MoWPt8 (P4/m)

MoWPt8 was derived from MoPt4 (I4/m; itself a constructed crystal) by replacing 50% of the Mo by W in an ordered pattern.

Method
Our DFT code relaxed the cell in r2SCAN, with our DFT code's soft PAW datasets, plane waves to 500 eV, Gaussian smearing of 0.1 eV. A copy was also relaxed with the hybrid HSE06 (our DFT code), PBEsol (our DFT code) and the machine-learned potential MACE-MPA-0.

Computing times, on virtual CPUs of a shared AMD EPYC server
Method | k-points | One run
r2SCAN (our DFT code) | 8×5×5 | 58 s on 1 CPU
r2SCAN (VASP) | 8×5×5 | not given
PBEsol (our DFT code) | 8×5×5 | 30 s on 1 CPU
OFR2 (VASP) | 8×5×5 | not given
LAK (VASP) | 8×5×5 | not given
HSE06 (our DFT code) | 8×5×5 | 71 s on 6 CPUs
HSE03 (our DFT code) | 8×5×5 | 56 s on 6 CPUs
MACE-MPA-0 | n/a | under 1 s on 1 CPU
PBEsol+DMFT (w2dynamics) | 10×6×6 | not given
One run is the wall time to compute the 10-atom cell from scratch, at fixed geometry with those k-points, plus any analysis of its bands, orbitals and charges, which differs between methods. DMFT's k-points and times are for primitive cells, which can have fewer atoms, and one run covers its bands and all the iterations of its loop.

HSE06 tends to make a metal's bands too wide and its moments too large, so a GGA is often nearer to measurement. The density of states is a broadened average over interpolated bands, and can be 20% or more from the value at the Fermi level itself.

Properties
Property | r2SCAN | HSE06 | PBEsol | MACE-MPA-0
Formation energy (eV/atom) | −0.279 | −0.322 | −0.291 | −0.270
Volume per atom (Å³) | 15.20 | 15.03 | 14.97 | 15.49
Bulk modulus (GPa) | n/a | 300 | 303 | 288
Density of states within 0.4 eV of E_F (states/eV per atom) | 0.82 | 0.63 | 0.86 | n/a
Shear modulus (GPa) | n/a | 116 | 127 | 107
Debye temperature from elasticity (K) | n/a | 324 | 337 | 311

It has no band gap in r2SCAN, and the states at the Fermi level are mainly Pt d. It has none in HSE06 or HSE03 either. The force field EAM disagrees on the shear modulus, giving 43 GPa. Dynamical mean-field theory (PBEsol+DMFT in w2dynamics; U = 3.2 eV and J = 0.53 eV on Mo d) describes the paramagnet at 600 K. Such results depend on U and J. The paramagnet is a Fermi liquid. It has a mass enhancement of 1.0 and no large unscreened d moment.

Stability
At 0 K, r2SCAN finds no imaginary vibration at the zone centre.

Structure
The crystal is tetragonal, P4/m (No. 83), with a = 6.241 Å, c = 3.903 Å. Its sites are W 1a (0, 0, 0); Mo 1d (1/2, 1/2, 1/2); Pt 4j (0.206, 0.396, 0), 4k (0.294, 0.101, 1/2).